Relaxed structures: Fm-3m NaCl(100) on P-3m1 CaZn2P2(10-11)

4 cells of NaCl(100) on 2 of CaZn2P2(10-11), with [011] along [1-210]; the film is strained by +2.0% and −2.9% in the plane and +0.4% along its normal. The learned potential PET-MAD placed the film on the substrate, for up to three pairs of terminations. DFT then relaxed up to 6 Å on each side of the interface, with the rest of the substrate held and the rest of the film rigid, and the same atoms of each slab alone.

The interface (16 Ca, 28 Cl, 28 Na, 32 P and 32 Zn atoms), relaxed in r2SCAN+rVV10:
136
Lattice="4.0037 0 0 0 15.2485 0 0 0 56" pbc="T T F"
Zn 2.001 0.919 7.09
Zn 4.003 8.544 7.09
P 4.003 2.108 7.252
P 2.001 9.732 7.252
Ca 1.998 4.2 7.527
Ca 3.999 11.824 7.527
P 3.999 6.285 7.673
P 1.997 13.909 7.673
Zn 1.999 7.332 8.541
Zn 4.001 14.956 8.541
Zn 0.001 2.478 9.664
Zn 2.002 10.103 9.664
P 2.001 3.659 10.379
P 4.002 11.283 10.379
Ca 4.002 5.782 10.607
Ca 2 13.406 10.607
P 4.001 0.269 10.858
P 1.999 7.893 10.858
Zn 2.002 1.433 11.524
Zn 0 9.057 11.524
Zn 2.002 4.094 12.761
Zn 0 11.719 12.761
P 0 5.247 13.47
P 2.002 12.872 13.47
Ca 2.002 7.364 13.687
Ca 0 14.988 13.687
P 2.002 1.857 13.903
P 0 9.481 13.903
Zn 0 3.01 14.612
Zn 2.002 10.634 14.612
Zn 0 5.671 15.849
Zn 2.002 13.295 15.849
P 2.002 6.824 16.558
P 0 14.449 16.558
Ca 2.002 1.317 16.774
Ca 0 8.941 16.774
P 0 3.433 16.991
P 2.002 11.058 16.991
Zn 2.002 4.587 17.7
Zn 0 12.211 17.7
Zn 2.002 7.248 18.937
Zn 0 14.872 18.937
P 2.002 0.777 19.646
P 0 8.401 19.646
Ca 0 2.894 19.863
Ca 2.002 10.518 19.863
P 2.002 5.01 20.079
P 0 12.635 20.079
Zn 0 6.163 20.788
Zn 2.002 13.788 20.788
Zn 2.002 1.201 22.025
Zn 0 8.825 22.025
P 0 2.354 22.734
P 2.002 9.978 22.734
Ca 2.002 4.471 22.951
Ca 0 12.095 22.951
P 0 6.587 23.167
P 2.002 14.211 23.167
Zn 0 0.116 23.876
Zn 2.002 7.74 23.876
Zn 4.001 2.779 25.109
Zn 2.004 10.403 25.109
P 1.986 3.937 25.797
P 0.016 11.562 25.797
Ca 3.969 6.062 26.034
Ca 2.037 13.686 26.034
P 0.06 0.543 26.263
P 1.942 8.168 26.263
Zn 2.078 1.703 26.949
Zn 3.928 9.327 26.949
Zn 1.986 4.506 28.115
Zn 0.015 12.13 28.115
P 3.934 5.565 28.984
P 2.071 13.189 28.984
Ca 0.136 0.041 29.173
Ca 1.866 7.666 29.173
P 2.135 2.126 29.322
P 3.87 9.75 29.322
Zn 0.134 3.316 29.623
Zn 1.868 10.94 29.621
Na 3.082 5.541 32.042
Na 2.92 13.165 32.043
Cl 1.284 7.502 32.078
Cl 0.714 15.126 32.078
Na 2.762 1.783 32.254
Cl 0.866 3.66 32.337
Na 3.24 9.407 32.254
Cl 1.131 11.285 32.337
Cl 2.942 1.748 35.014
Na 0.972 3.685 35.036
Cl 3.014 5.594 34.97
Na 1.045 7.471 34.964
Cl 3.057 9.372 35.014
Na 1.024 11.309 35.036
Cl 2.986 13.218 34.971
Na 0.95 15.095 34.964
Na 3 1.766 37.785
Cl 0.998 3.672 37.785
Na 3 5.578 37.785
Cl 0.998 7.484 37.785
Na 3 9.39 37.785
Cl 0.998 11.296 37.785
Na 3 13.202 37.785
Cl 0.998 15.108 37.785
Cl 3 1.766 40.571
Na 0.998 3.672 40.571
Cl 3 5.578 40.571
Na 0.998 7.484 40.571
Cl 3 9.39 40.571
Na 0.998 11.296 40.571
Cl 3 13.202 40.571
Na 0.998 15.108 40.571
Na 3 1.766 43.358
Cl 0.998 3.672 43.358
Na 3 5.578 43.358
Cl 0.998 7.484 43.358
Na 3 9.39 43.358
Cl 0.998 11.296 43.358
Na 3 13.202 43.358
Cl 0.998 15.108 43.358
Cl 3.002 1.766 46.13
Cl 3.002 5.578 46.13
Cl 3.002 9.39 46.13
Cl 3.002 13.202 46.13
Na 1.007 3.677 46.161
Na 1.007 7.489 46.161
Na 1.007 11.302 46.161
Na 1.007 15.114 46.161
Na 3.002 1.765 48.873
Na 3.002 5.577 48.873
Na 3.002 9.39 48.873
Na 3.002 13.202 48.873
Cl 0.999 3.67 48.981
Cl 0.999 7.482 48.981
Cl 0.999 11.294 48.981
Cl 0.999 15.106 48.981

The strained slab of Fm-3m NaCl(100) alone (28 Cl and 28 Na atoms), relaxed in r2SCAN+rVV10:
56
Lattice="4.0037 0 0 0 15.2485 0 0 0 30.24" pbc="T T F"
Cl 0.996 3.67 6.712
Cl 0.996 7.483 6.719
Cl 0.994 11.295 6.713
Cl 0.994 15.107 6.719
Na 2.987 1.766 6.822
Na 2.998 5.578 6.826
Na 3.006 9.39 6.822
Na 2.996 13.202 6.826
Na 0.994 3.67 9.521
Na 0.995 7.48 9.527
Na 0.993 11.295 9.523
Na 0.993 15.105 9.526
Cl 2.995 1.765 9.558
Cl 2.996 5.574 9.559
Cl 2.996 9.389 9.559
Cl 2.995 13.198 9.559
Na 2.995 1.767 12.332
Cl 0.993 3.673 12.332
Na 2.995 5.579 12.332
Cl 0.993 7.485 12.332
Na 2.995 9.391 12.332
Cl 0.993 11.297 12.332
Na 2.995 13.203 12.332
Cl 0.993 15.109 12.332
Cl 2.995 1.767 15.118
Na 0.993 3.673 15.118
Cl 2.995 5.579 15.118
Na 0.993 7.485 15.118
Cl 2.995 9.391 15.118
Na 0.993 11.297 15.118
Cl 2.995 13.203 15.118
Na 0.993 15.109 15.118
Na 2.995 1.767 17.904
Cl 0.993 3.673 17.904
Na 2.995 5.579 17.904
Cl 0.993 7.485 17.904
Na 2.995 9.391 17.904
Cl 0.993 11.297 17.904
Na 2.995 13.203 17.904
Cl 0.993 15.109 17.904
Cl 2.997 1.767 20.677
Na 1.003 3.679 20.708
Cl 2.997 5.579 20.677
Na 1.003 7.491 20.708
Cl 2.997 9.392 20.677
Na 1.003 11.303 20.708
Cl 2.997 13.204 20.677
Na 1.003 15.115 20.708
Na 2.997 1.767 23.42
Na 2.997 5.579 23.42
Na 2.997 9.391 23.42
Na 2.997 13.203 23.42
Cl 0.995 3.671 23.528
Cl 0.995 7.483 23.528
Cl 0.995 11.295 23.528
Cl 0.995 15.107 23.528
